Computed properties of KMo2AgC2 (P-6m2)

The formula and the starting structure were drawn at random, so another structure may well be more stable.

Method
The geometry is from PBEsol (GPAW, 500 eV cutoff) under symmetry constraints. Values from the machine-learned potential PET-OMat-S follow a separate relaxation.

Computing times, on virtual CPUs of a shared server
Method | k-points | One run
PBEsol (GPAW) | 13×13×3 | 80 s on 2 CPUs
PET-OMat-S | n/a | under 1 s on 1 CPU
One run is the wall time to compute the 6-atom cell from scratch, at fixed geometry with those k-points, plus any analysis of its bands, orbitals and charges, which differs between methods.

The density of states is a broadened average over interpolated bands, and can be 20% or more from the value at the Fermi level itself. The formation energy's elemental references include diamond-cubic C.

Structure
The crystal is hexagonal (P-6m2). Its primitive cell in POSCAR format:
KMo2AgC2
1.0
3.1085 0 0
-1.5542 2.692 0
0 0 10.8136
C K Mo Ag
2 1 2 1
Direct
0 0 0.205
0 0 0.795
0.6667 0.3333 0
0.3333 0.6667 0.7141
0.3333 0.6667 0.2859
0.6667 0.3333 0.5

Properties
Property | PBEsol | PET-OMat-S
Formation energy (eV/atom) | 0.525 | 0.466
Volume per atom (Å³) | 15.08 | 15.53
Bulk modulus (GPa) | 112 | 103
Density of states at E_F (states/eV per atom) | 0.61 | n/a
Shear modulus (GPa) | 49 | 55
Highest phonon at Γ (cm⁻¹) | 623 | 613

It has no band gap in PBEsol, and the states at the Fermi level are mainly Mo d.

Stability
At 0 K, PBEsol finds no imaginary vibration at the zone centre. In PBEsol it is unstable against its elements.